Relaxed surfaces of Zr2Ni3Ga5 (Cmc21)

Miller indices refer to the conventional cell with roughly a = 4.1 Å, b = 23.7 Å, c = 6.4 Å. A slab's termination, or an adsorbate's site, needn't be the most stable one. Unless it was free, the lattice is the bulk crystal's, which may come from another functional.

A (010) slab (10 Ga, 6 Ni and 4 Zr atoms), relaxed in r2SCAN:
20
Lattice="4.0085 0 0 0 6.3644 0 0 0 25.503" pbc="T T F"
Ga 2.004 4.728 7.677
Ni 0 6.059 7.663
Ga 2.004 1.033 7.882
Zr 0 2.941 8.698
Ga 0 0.052 9.963
Ni 2.004 1.721 10.25
Ga 2.004 4.146 10.401
Ga 0 2.158 11.576
Ni 0 4.604 11.596
Zr 2.004 0.056 12.245
Zr 2.004 3.238 13.258
Ni 0 1.421 13.907
Ga 0 5.34 13.927
Ga 2.004 0.964 15.102
Ni 2.004 4.903 15.253
Ga 0 3.234 15.54
Zr 0 6.123 16.805
Ga 2.004 4.215 17.621
Ga 2.004 1.546 17.826
Ni 0 2.877 17.84

A (132) slab (50 Ga, 30 Ni and 20 Zr atoms), relaxed in r2SCAN with the first 30 atoms held:
100
Lattice="10.2361 0 0 4.7093 12.3007 0 0 0 26.2053" pbc="T T F"
Ni 1.619 3.422 11.051
Ni 5.719 7.712 11.073
Ga 3.345 7.365 11.208
Ga 12.558 11.484 11.169
Ni 4.929 11.792 11.331
Ga 7.173 3.281 11.582
Ga 9.999 4.265 12.249
Ni 9.267 8.492 12.63
Ga 11.664 8.939 12.558
Ni 3.597 0.459 12.721
Ni 5.338 4.26 12.852
Ga 2.731 4.604 12.898
Ga 6.894 8.697 12.941
Zr 4.19 9.636 13.05
Zr 6.278 1.055 13.072
Zr 7.739 5.779 13.127
Ga 4.976 6.632 13.13
Ga 9.151 0.266 13.236
Ga 6.45 11.379 13.21
Zr 1.16 1.976 13.366
Ni 8.715 2.665 13.425
Ni 12.816 6.955 13.448
Ga 9.419 10.726 13.543
Ga 10.442 6.608 13.582
Ni 12.026 11.034 13.705
Ga 4.033 2.524 13.956
Ga 6.859 3.508 14.623
Ga 8.524 8.182 14.933
Ni 6.128 7.734 15.005
Ni 5.167 12.002 15.096
Ga 6.153 5.714 7.752
Ga 7.827 10.361 7.905
Ga 13.26 10.26 7.986
Ni 5.394 9.944 8.09
Ni 9.86 1.94 8.221
Ga 11.44 8.441 8.171
Ga 8.007 0.514 8.261
Ga 5.148 1.698 8.291
Ga 8.745 6.091 8.326
Ni 11.225 6.161 8.284
Zr 2.321 2.526 8.426
Zr 3.916 7.407 8.564
Ga 6.675 8.079 8.642
Zr 10.529 11.147 8.563
Zr 7.414 3.344 8.653
Ni 4.724 4.062 8.661
Ni 9.109 8.445 8.689
Ga 5.534 12.191 8.808
Ni 3.38 0.213 8.881
Ga 10.297 4.102 9.061
Ga 2.776 5.054 9.576
Ga 4.56 9.731 10.241
Ni 6.717 1.21 10.294
Ni 12.44 9.268 10.274
Ni 8.465 4.942 10.501
Ga 5.874 5.369 10.533
Zr 9.444 1.822 10.634
Ga 10.056 9.46 10.631
Zr 10.892 6.562 10.741
Ga 8.127 7.369 10.742
Zr 7.341 10.341 10.741
Ga 2.1 0.994 10.863
Zr 4.307 2.792 10.93
Ga 9.535 12.178 10.86
Ni 2.234 3.458 15.266
Ga 9.78 3.912 15.263
Ga 3.745 7.906 15.343
Zr 4.625 4.994 15.439
Ga 12.089 5.851 15.386
Zr 11.289 8.858 15.421
Zr 3.114 0.292 15.526
Ga 13.481 10.661 15.578
Ga 10.74 11.81 15.571
Zr 8.294 1.266 15.724
Ni 5.54 1.901 15.864
Ga 7.358 5.84 15.917
Ni 9.742 6.248 15.872
Ga 6.305 9.957 15.866
Ni 8.915 10.279 16.147
Ga 0.863 1.81 16.381
Ga 3.721 2.777 17.181
Ni 2.788 6.841 17.361
Ga 5.215 7.343 17.417
Ni 12.146 11.201 17.529
Ni 9.265 2.738 17.639
Ga 6.698 3.209 17.593
Zr 11.602 4.359 17.612
Zr 8.017 8.109 17.635
Zr 4.752 11.808 17.734
Ga 13.368 9.174 17.91
Zr 5.136 0.329 18.011
Ni 2.453 0.947 17.997
Ga 10.762 7.192 17.97
Ga 8.883 5.141 18.074
Ni 6.494 5.506 18.067
Ga 10.316 9.78 18.17
Ga 7.549 10.9 18.225
Ga 4.121 5.061 18.319
Ni 5.63 9.486 18.253
Ga 7.813 1.034 18.548

A (041) slab (30 Ga, 18 Ni and 12 Zr atoms), relaxed in r2SCAN with the first 20 atoms held:
60
Lattice="4.0085 0 0 -2.0043 17.3018 0 0 0 27.4009" pbc="T T F"
Zr 0 12.88 11.811
Ni 2.004 10.86 12.032
Zr 2.004 8.263 12.386
Ga 2.004 14.85 12.363
Ga 0 3.67 12.681
Ga 0 6.335 12.878
Ni 0 15.998 13.025
Ga 2.004 1.105 13.197
Ga 0 10.281 13.29
Ni 2.004 5.129 13.559
Ga 2.004 12.54 13.819
Ga 2.004 16.702 14.223
Ni 0 1.86 14.286
Ni 0 8.179 14.538
Ga 2.004 3.113 14.889
Ni 0 12.088 14.99
Ga 0 14.547 14.961
Ga 2.004 7.049 15.085
Zr 2.004 9.95 15.252
Zr 0 5.075 15.59
Zr 0 8.277 7.816
Ga 2.004 10.275 7.806
Ni 2.004 6.307 7.91
Zr 2.004 3.561 8.218
Ga 0 1.608 8.333
Ni 0 11.214 8.708
Ga 2.004 16.428 8.746
Ga 0 5.526 8.828
Ga 0 13.612 8.833
Ni 2.004 0.577 9.197
Ga 2.004 7.982 9.616
Ga 2.004 11.965 9.865
Ni 2.004 14.448 9.946
Ni 0 3.443 10.138
Ga 0 9.851 10.643
Ga 0 15.759 10.562
Ni 0 7.334 10.65
Ga 2.004 2.406 10.839
Zr 2.004 5.329 10.919
Zr 0 0.478 11.376
Zr 2.004 0.227 16.047
Ni 2.004 15.585 16.396
Ga 0 2.252 16.695
Zr 2.004 12.957 16.699
Ga 0 8.362 16.948
Ga 0 11.064 17.136
Ni 2.004 3.407 17.345
Ga 2.004 5.797 17.573
Ga 0 14.908 17.577
Ni 2.004 9.887 17.86
Ga 2.004 17.26 18.203
Ga 0 4.245 18.549
Ni 0 6.658 18.591
Ga 2.004 1.653 18.824
Ni 0 12.861 18.899
Ni 0 16.601 19.213
Ga 2.004 7.722 19.294
Zr 0 9.666 19.543
Ga 2.004 11.754 19.515
Zr 2.004 14.649 19.48

A (021) slab (20 Ga, 12 Ni and 8 Zr atoms), relaxed in r2SCAN with the first 14 atoms held:
40
Lattice="4.0085 0 0 -2.0043 13.3355 0 0 0 26.2401" pbc="T T F"
Ni 2.004 10.414 11.082
Ni 0 2.996 11.49
Ga 2.004 8.076 11.69
Zr 2.004 4.979 11.934
Ga 2.004 2.041 12.493
Zr 0 9.707 12.987
Ni 0 12.983 12.995
Ga 0 6.665 13.093
Ga 2.004 11.738 13.147
Ga 0 4.007 13.725
Ni 2.004 7.536 14.091
Zr 0 1.093 14.243
Ni 2.004 3.201 14.686
Ga 2.004 9.761 15.032
Ga 0 0.739 8.02
Ga 0 3.218 8.014
Zr 2.004 11.381 8.729
Ni 2.004 4.387 8.766
Ni 0 13.18 8.977
Ga 2.004 6.703 9.44
Ga 0 9.343 9.738
Ga 2.004 2.27 9.856
Ga 0 4.922 9.896
Ni 0 7.162 10.718
Ga 0 11.714 10.862
Zr 0 0.376 10.974
Ga 0 12.21 15.291
Ga 2.004 5.527 15.39
Ga 0 7.814 15.374
Ga 2.004 1.476 16.345
Ni 0 10.02 16.449
Ni 2.004 13.327 16.622
Zr 0 3.568 16.72
Ni 0 6.154 17.148
Zr 2.004 7.863 17.239
Ga 2.004 10.844 17.45
Ga 2.004 5.096 18.096
Zr 0 12.636 18.134
Ni 2.004 2.689 18.399
Ga 0 1.384 18.67
